Relaxed surfaces of PdTi11O24 (C222)

Miller indices refer to the conventional cell with roughly a = 5.4 Å, b = 16.1 Å, c = 9.6 Å. A slab's termination, or an adsorbate's site, needn't be the most stable one. Unless it was free, the lattice is the bulk crystal's, which may come from another functional.

A (131) slab (72 O, 3 Pd and 33 Ti atoms), relaxed in r2SCAN with the first 36 atoms held:
108
Lattice="10.9268 0 0 -3.9612 10.6872 0 0 0 24.1513" pbc="T T F"
O 2.595 0.957 10.881
O 8.064 0.958 10.883
O 1.273 4.524 10.885
O 6.747 4.525 10.88
O -0.041 8.078 10.878
O 5.425 8.082 10.889
Pd 4.325 1.598 11.618
Ti 9.788 1.598 11.618
Ti 3.004 5.174 11.606
Ti 8.468 5.16 11.618
Ti 1.684 8.708 11.63
Ti 7.147 8.722 11.618
O 3.999 3.545 11.749
O 9.476 3.507 11.772
O 2.706 7.076 11.772
O 8.147 7.067 11.762
O 1.374 10.591 11.779
O 6.839 10.635 11.761
O -0.739 5.803 12.349
O 4.735 5.798 12.349
O 0.586 2.237 12.352
O 6.054 2.239 12.354
O -2.057 9.355 12.352
O 3.409 9.366 12.358
Ti 1.589 0.584 12.516
Ti 7.061 0.568 12.498
Ti 0.281 4.148 12.485
Ti 5.728 4.161 12.5
Ti -1.054 7.707 12.497
Ti 4.422 7.711 12.503
O 8.776 1.228 13.232
O 2.01 4.808 13.199
O 7.459 4.779 13.233
O 0.661 8.343 13.228
O 6.147 8.351 13.237
O 3.314 1.205 13.273
O 4.005 1.489 7.392
O 9.464 1.505 7.397
O 2.682 5.033 7.373
O 8.152 5.042 7.385
O 1.347 8.597 7.379
O 6.837 8.587 7.393
O 1.201 0.447 7.998
O -0.114 4.001 7.986
O 5.371 4.025 7.996
O -1.438 7.565 7.96
O 6.671 0.502 8.074
O 4.062 7.514 8.079
Pd 3.04 9.224 8.148
Ti 0.071 2.05 8.185
Ti 5.523 2.076 8.197
Ti -1.249 5.618 8.181
Ti 4.191 5.576 8.182
Ti -2.562 9.166 8.183
Ti 2.908 1.068 8.821
O 1.888 2.726 8.794
O 7.376 2.747 8.796
Ti 1.57 4.637 8.83
Ti 7.071 4.652 8.846
O 0.563 6.259 8.788
O 6.063 6.286 8.802
Ti 0.286 8.206 8.789
O -0.768 9.861 8.784
O 4.79 9.874 8.79
Ti 8.374 1.133 8.867
Ti 5.777 8.153 8.861
O 10.153 1.749 9.734
O 4.707 1.779 9.72
O 3.346 5.28 9.716
O 8.836 5.302 9.725
O 1.953 8.809 9.661
O 7.523 8.844 9.729
O 6.694 0.443 14.389
O 1.231 0.452 14.4
O -0.074 4.021 14.433
O 5.359 3.996 14.383
O -1.423 7.566 14.397
O 4.03 7.579 14.376
Pd 1.669 4.668 15.246
Ti 2.988 1.082 15.312
Ti 8.466 1.119 15.279
O 8.161 3.022 15.335
Ti 7.144 4.655 15.274
O 6.815 6.566 15.31
Ti 0.308 8.231 15.286
Ti 5.813 8.221 15.269
O 0.044 10.13 15.346
O 5.497 10.138 15.32
O 2.663 2.952 15.384
O 1.304 6.615 15.359
Ti 0.361 0.123 15.931
Ti 5.849 0.125 15.918
Ti 4.513 3.671 15.915
Ti -2.285 7.248 15.931
Ti 3.171 7.276 15.911
Ti -0.902 3.713 16.003
O 4.697 1.728 16.101
O 10.163 1.731 16.128
O 3.352 5.292 16.109
O 8.828 5.297 16.133
O 7.488 8.846 16.107
O 2.052 8.857 16.097
O 7.359 0.702 16.729
O 6.015 4.262 16.724
O 4.7 7.791 16.719
O -0.799 7.851 16.746
O 1.881 0.629 16.752
O 0.568 4.262 16.883

A (131) slab with H added as an adsorbate (1 H, 72 O, 3 Pd and 33 Ti atoms, net moment 1 μB), relaxed in r2SCAN with the first 72 atoms held:
109
Lattice="10.9268 0 0 -3.9612 10.6872 0 0 0 24.1513" pbc="T T F"
O 0.568 4.262 6.019
O 1.881 0.629 6.149
O 7.359 0.702 6.172
O 6.015 4.262 6.178
O 4.7 7.791 6.182
O -0.799 7.851 6.155
O 4.697 1.728 6.8
O 10.163 1.731 6.773
O 3.352 5.292 6.793
O 8.828 5.297 6.769
O 7.488 8.846 6.794
O 2.052 8.857 6.804
Ti -0.902 3.713 6.898
Ti 0.361 0.123 6.97
Ti 5.849 0.125 6.983
Ti 4.513 3.671 6.986
Ti -2.285 7.248 6.97
Ti 3.171 7.276 6.99
O 2.663 2.952 7.518
O 1.304 6.615 7.543
Ti 2.988 1.082 7.589
Ti 8.466 1.119 7.622
O 8.161 3.022 7.566
Ti 7.144 4.655 7.627
O 6.815 6.566 7.591
Ti 0.308 8.231 7.616
Ti 5.813 8.221 7.632
O 0.044 10.13 7.556
O 5.497 10.138 7.581
Pd 1.669 4.668 7.655
O 6.694 0.443 8.512
O 1.231 0.452 8.502
O -0.074 4.021 8.468
O 5.359 3.996 8.518
O -1.423 7.566 8.504
O 4.03 7.579 8.525
O 3.314 1.205 9.628
O 8.776 1.228 9.669
O 2.01 4.808 9.702
O 7.459 4.779 9.668
O 0.661 8.343 9.674
O 6.147 8.351 9.664
Ti 1.589 0.584 10.385
Ti 7.061 0.568 10.404
Ti 0.281 4.148 10.416
Ti 5.728 4.161 10.401
Ti -1.054 7.707 10.404
Ti 4.422 7.711 10.399
O 0.586 2.237 10.549
O 6.054 2.239 10.547
O -2.057 9.355 10.549
O 3.409 9.366 10.543
O -0.739 5.803 10.552
O 4.735 5.798 10.553
O 9.476 3.507 11.129
O 2.706 7.076 11.129
O 8.147 7.067 11.139
O 1.374 10.591 11.123
O 6.839 10.635 11.14
O 3.999 3.545 11.153
Pd 4.325 1.598 11.284
Ti 9.788 1.598 11.284
Ti 3.004 5.174 11.296
Ti 8.468 5.16 11.284
Ti 1.684 8.708 11.271
Ti 7.147 8.722 11.284
O 2.595 0.957 12.02
O 8.064 0.958 12.018
O 1.273 4.524 12.016
O 6.747 4.525 12.021
O -0.041 8.078 12.023
O 5.425 8.082 12.012
O 4.735 1.778 13.181
O 10.177 1.752 13.16
O 3.367 5.308 13.187
O 8.864 5.31 13.165
O 1.958 8.775 13.192
O 7.537 8.857 13.161
Ti 0.308 8.198 13.903
Ti 8.394 1.133 14.044
Ti 7.097 4.664 14.045
Ti 5.776 8.161 14.049
Ti 2.949 1.075 14.081
O 1.943 2.739 14.117
O 7.407 2.767 14.072
Ti 1.621 4.641 14.082
O 0.627 6.313 14.133
O 6.095 6.287 14.063
O -0.693 9.854 14.13
O 4.826 9.886 14.116
Ti 0.101 2.061 14.698
Ti 5.57 2.097 14.7
Ti -1.224 5.638 14.709
Ti 4.234 5.604 14.72
Ti -2.541 9.157 14.699
O 1.245 0.45 14.876
O 6.732 0.563 14.919
O -0.074 4.023 14.886
O 5.41 4.037 14.919
O 4.133 7.513 14.904
O -1.409 7.573 14.878
Pd 3.12 9.274 14.888
O 4.057 1.466 15.514
O 9.508 1.532 15.505
O 2.723 5.035 15.531
O 8.193 5.064 15.511
O 6.882 8.582 15.508
O 1.338 8.679 15.657
H 0.949 9.466 16.061

A (131) slab with H added as an adsorbate (1 H, 72 O, 3 Pd and 33 Ti atoms, net moment 1 μB), relaxed in r2SCAN with the first 72 atoms held:
109
Lattice="10.9268 0 0 -3.9612 10.6872 0 0 0 24.1513" pbc="T T F"
O 0.568 4.262 6.019
O 1.881 0.629 6.149
O 7.359 0.702 6.172
O 6.015 4.262 6.178
O 4.7 7.791 6.182
O -0.799 7.851 6.155
O 4.697 1.728 6.8
O 10.163 1.731 6.773
O 3.352 5.292 6.793
O 8.828 5.297 6.769
O 7.488 8.846 6.794
O 2.052 8.857 6.804
Ti -0.902 3.713 6.898
Ti 0.361 0.123 6.97
Ti 5.849 0.125 6.983
Ti 4.513 3.671 6.986
Ti -2.285 7.248 6.97
Ti 3.171 7.276 6.99
O 2.663 2.952 7.518
O 1.304 6.615 7.543
Ti 2.988 1.082 7.589
Ti 8.466 1.119 7.622
O 8.161 3.022 7.566
Ti 7.144 4.655 7.627
O 6.815 6.566 7.591
Ti 0.308 8.231 7.616
Ti 5.813 8.221 7.632
O 0.044 10.13 7.556
O 5.497 10.138 7.581
Pd 1.669 4.668 7.655
O 6.694 0.443 8.512
O 1.231 0.452 8.502
O -0.074 4.021 8.468
O 5.359 3.996 8.518
O -1.423 7.566 8.504
O 4.03 7.579 8.525
O 3.314 1.205 9.628
O 8.776 1.228 9.669
O 2.01 4.808 9.702
O 7.459 4.779 9.668
O 0.661 8.343 9.674
O 6.147 8.351 9.664
Ti 1.589 0.584 10.385
Ti 7.061 0.568 10.404
Ti 0.281 4.148 10.416
Ti 5.728 4.161 10.401
Ti -1.054 7.707 10.404
Ti 4.422 7.711 10.399
O 0.586 2.237 10.549
O 6.054 2.239 10.547
O -2.057 9.355 10.549
O 3.409 9.366 10.543
O -0.739 5.803 10.552
O 4.735 5.798 10.553
O 9.476 3.507 11.129
O 2.706 7.076 11.129
O 8.147 7.067 11.139
O 1.374 10.591 11.123
O 6.839 10.635 11.14
O 3.999 3.545 11.153
Pd 4.325 1.598 11.284
Ti 9.788 1.598 11.284
Ti 3.004 5.174 11.296
Ti 8.468 5.16 11.284
Ti 1.684 8.708 11.271
Ti 7.147 8.722 11.284
O 2.595 0.957 12.02
O 8.064 0.958 12.018
O 1.273 4.524 12.016
O 6.747 4.525 12.021
O -0.041 8.078 12.023
O 5.425 8.082 12.012
O 4.738 1.772 13.184
O 10.113 1.784 13.194
O 3.358 5.311 13.192
O 8.858 5.309 13.171
O 1.983 8.807 13.163
O 7.54 8.84 13.166
Ti 8.303 1.058 13.938
Ti 7.11 4.652 14.047
Ti 5.782 8.148 14.047
Ti 2.962 1.032 14.075
O 1.887 2.723 14.065
O 7.434 2.754 14.097
Ti 1.609 4.696 14.067
O 0.606 6.263 14.125
O 6.108 6.286 14.065
Ti 0.399 8.242 14.076
O -0.723 9.877 14.125
O 4.841 9.904 14.125
Ti 0.191 2.122 14.629
Ti 5.552 2.1 14.713
Ti 4.236 5.594 14.726
Ti -1.234 5.661 14.712
Ti -2.532 9.148 14.7
O 1.227 0.463 14.888
O 6.719 0.553 14.886
O -0.092 3.996 14.915
O 5.417 4.035 14.919
O 4.15 7.491 14.921
O -1.421 7.571 14.911
Pd 3.103 9.229 14.894
O 4.03 1.513 15.51
O 2.722 5.018 15.527
O 8.189 5.055 15.516
O 1.367 8.588 15.538
O 6.865 8.617 15.513
O 9.547 1.422 15.621
H 9.653 0.638 16.172

A (131) slab with H added as an adsorbate (1 H, 72 O, 3 Pd and 33 Ti atoms, net moment 1 μB), relaxed in r2SCAN with the first 72 atoms held:
109
Lattice="10.9268 0 0 -3.9612 10.6872 0 0 0 24.1513" pbc="T T F"
O 4.005 1.489 6.142
O 9.464 1.505 6.147
O 2.682 5.033 6.123
O 8.152 5.042 6.135
O 1.347 8.597 6.129
O 6.837 8.587 6.143
O 1.201 0.447 6.748
O -0.114 4.001 6.736
O 5.371 4.025 6.746
O -1.438 7.565 6.71
O 6.671 0.502 6.824
O 4.062 7.514 6.829
Ti 0.071 2.05 6.935
Ti 5.523 2.076 6.947
Ti -1.249 5.618 6.931
Ti 4.191 5.576 6.932
Ti -2.562 9.166 6.933
Pd 3.04 9.224 6.898
O 1.888 2.726 7.544
O 7.376 2.747 7.546
O 0.563 6.259 7.538
Ti 0.286 8.206 7.539
O -0.768 9.861 7.534
O 4.79 9.874 7.54
Ti 2.908 1.068 7.571
Ti 8.374 1.133 7.617
Ti 1.57 4.637 7.58
Ti 7.071 4.652 7.596
O 6.063 6.286 7.552
Ti 5.777 8.153 7.611
O 1.953 8.809 8.411
O 10.153 1.749 8.484
O 4.707 1.779 8.47
O 3.346 5.28 8.466
O 8.836 5.302 8.475
O 7.523 8.844 8.479
O 2.595 0.957 9.631
O 8.064 0.958 9.633
O 1.273 4.524 9.635
O 6.747 4.525 9.63
O -0.041 8.078 9.628
O 5.425 8.082 9.639
Pd 4.325 1.598 10.368
Ti 9.788 1.598 10.368
Ti 3.004 5.174 10.356
Ti 8.468 5.16 10.368
Ti 1.684 8.708 10.38
Ti 7.147 8.722 10.368
O 3.999 3.545 10.499
O 9.476 3.507 10.522
O 2.706 7.076 10.522
O 8.147 7.067 10.512
O 1.374 10.591 10.529
O 6.839 10.635 10.511
O 0.586 2.237 11.102
O 6.054 2.239 11.104
O -0.739 5.803 11.099
O 4.735 5.798 11.099
O -2.057 9.355 11.102
O 3.409 9.366 11.108
Ti 7.061 0.568 11.248
Ti 0.281 4.148 11.235
Ti -1.054 7.707 11.247
Ti 1.589 0.584 11.266
Ti 5.728 4.161 11.25
Ti 4.422 7.711 11.253
O 2.01 4.808 11.949
O 3.314 1.205 12.023
O 8.776 1.228 11.982
O 7.459 4.779 11.983
O 0.661 8.343 11.978
O 6.147 8.351 11.987
O 6.705 0.436 13.14
O 5.351 4.011 13.14
O -1.41 7.591 13.146
O 4.035 7.576 13.137
O 1.258 0.451 13.151
O 0.002 4.033 13.248
Ti 8.476 1.07 14.007
Ti 7.13 4.704 14.008
O 6.792 6.578 14.049
Ti 0.335 8.232 14.042
Ti 5.81 8.232 14.014
O 5.506 10.135 14.039
Ti 3.018 1.098 14.067
O 8.182 3.025 14.068
Pd 1.782 4.705 14.072
O 0.064 10.132 14.11
O 2.71 2.95 14.228
O 1.338 6.642 14.194
Ti 0.392 0.118 14.677
Ti 5.865 0.127 14.683
Ti -1.021 3.64 14.669
Ti 4.545 3.675 14.692
Ti -2.279 7.263 14.667
Ti 3.196 7.292 14.686
O 10.176 1.71 14.823
O 8.805 5.321 14.812
O 4.739 1.72 14.874
O 7.493 8.85 14.853
O 2.068 8.88 14.882
O 3.449 5.329 14.95
O 1.896 0.625 15.507
O 7.394 0.695 15.475
O 6.068 4.253 15.48
O -0.795 7.827 15.505
O 4.72 7.851 15.483
O 0.007 4.161 16.113
H -0.168 4.92 16.676

A (131) slab with H added as an adsorbate (1 H, 72 O, 3 Pd and 33 Ti atoms, net moment 1 μB), relaxed in r2SCAN with the first 72 atoms held:
109
Lattice="10.9268 0 0 -3.9612 10.6872 0 0 0 24.1513" pbc="T T F"
O 4.005 1.489 6.142
O 9.464 1.505 6.147
O 2.682 5.033 6.123
O 8.152 5.042 6.135
O 1.347 8.597 6.129
O 6.837 8.587 6.143
O 1.201 0.447 6.748
O -0.114 4.001 6.736
O 5.371 4.025 6.746
O -1.438 7.565 6.71
O 6.671 0.502 6.824
O 4.062 7.514 6.829
Ti 0.071 2.05 6.935
Ti 5.523 2.076 6.947
Ti -1.249 5.618 6.931
Ti 4.191 5.576 6.932
Ti -2.562 9.166 6.933
Pd 3.04 9.224 6.898
O 1.888 2.726 7.544
O 7.376 2.747 7.546
O 0.563 6.259 7.538
Ti 0.286 8.206 7.539
O -0.768 9.861 7.534
O 4.79 9.874 7.54
Ti 2.908 1.068 7.571
Ti 8.374 1.133 7.617
Ti 1.57 4.637 7.58
Ti 7.071 4.652 7.596
O 6.063 6.286 7.552
Ti 5.777 8.153 7.611
O 1.953 8.809 8.411
O 10.153 1.749 8.484
O 4.707 1.779 8.47
O 3.346 5.28 8.466
O 8.836 5.302 8.475
O 7.523 8.844 8.479
O 2.595 0.957 9.631
O 8.064 0.958 9.633
O 1.273 4.524 9.635
O 6.747 4.525 9.63
O -0.041 8.078 9.628
O 5.425 8.082 9.639
Pd 4.325 1.598 10.368
Ti 9.788 1.598 10.368
Ti 3.004 5.174 10.356
Ti 8.468 5.16 10.368
Ti 1.684 8.708 10.38
Ti 7.147 8.722 10.368
O 3.999 3.545 10.499
O 9.476 3.507 10.522
O 2.706 7.076 10.522
O 8.147 7.067 10.512
O 1.374 10.591 10.529
O 6.839 10.635 10.511
O 0.586 2.237 11.102
O 6.054 2.239 11.104
O -0.739 5.803 11.099
O 4.735 5.798 11.099
O -2.057 9.355 11.102
O 3.409 9.366 11.108
Ti 7.061 0.568 11.248
Ti 0.281 4.148 11.235
Ti -1.054 7.707 11.247
Ti 1.589 0.584 11.266
Ti 5.728 4.161 11.25
Ti 4.422 7.711 11.253
O 2.01 4.808 11.949
O 3.314 1.205 12.023
O 8.776 1.228 11.982
O 7.459 4.779 11.983
O 0.661 8.343 11.978
O 6.147 8.351 11.987
O 6.699 0.439 13.137
O 1.262 0.45 13.149
O 5.357 4.008 13.141
O -1.409 7.589 13.145
O 4.036 7.574 13.138
O 0.01 4.046 13.263
Ti 8.484 1.067 14.006
Ti 7.133 4.706 14.005
O 6.795 6.575 14.049
Ti 0.339 8.234 14.042
Ti 5.811 8.229 14.013
O 5.503 10.125 14.029
Ti 3.018 1.096 14.069
O 8.196 3.028 14.073
Pd 1.803 4.712 14.067
O 0.064 10.136 14.107
O 2.719 2.955 14.229
O 1.344 6.643 14.193
Ti 0.386 0.12 14.671
Ti 5.868 0.13 14.683
Ti -1.026 3.662 14.677
Ti 4.553 3.672 14.694
Ti -2.273 7.268 14.67
Ti 3.197 7.295 14.689
O 10.166 1.691 14.81
O 8.809 5.326 14.804
O 4.739 1.719 14.883
O 7.492 8.849 14.855
O 2.07 8.882 14.881
O 3.463 5.331 14.954
O 1.889 0.633 15.506
O 7.398 0.693 15.475
O 6.076 4.25 15.482
O -0.794 7.847 15.5
O 4.722 7.852 15.486
O 0.014 4.051 16.124
H -0.022 4.025 17.082
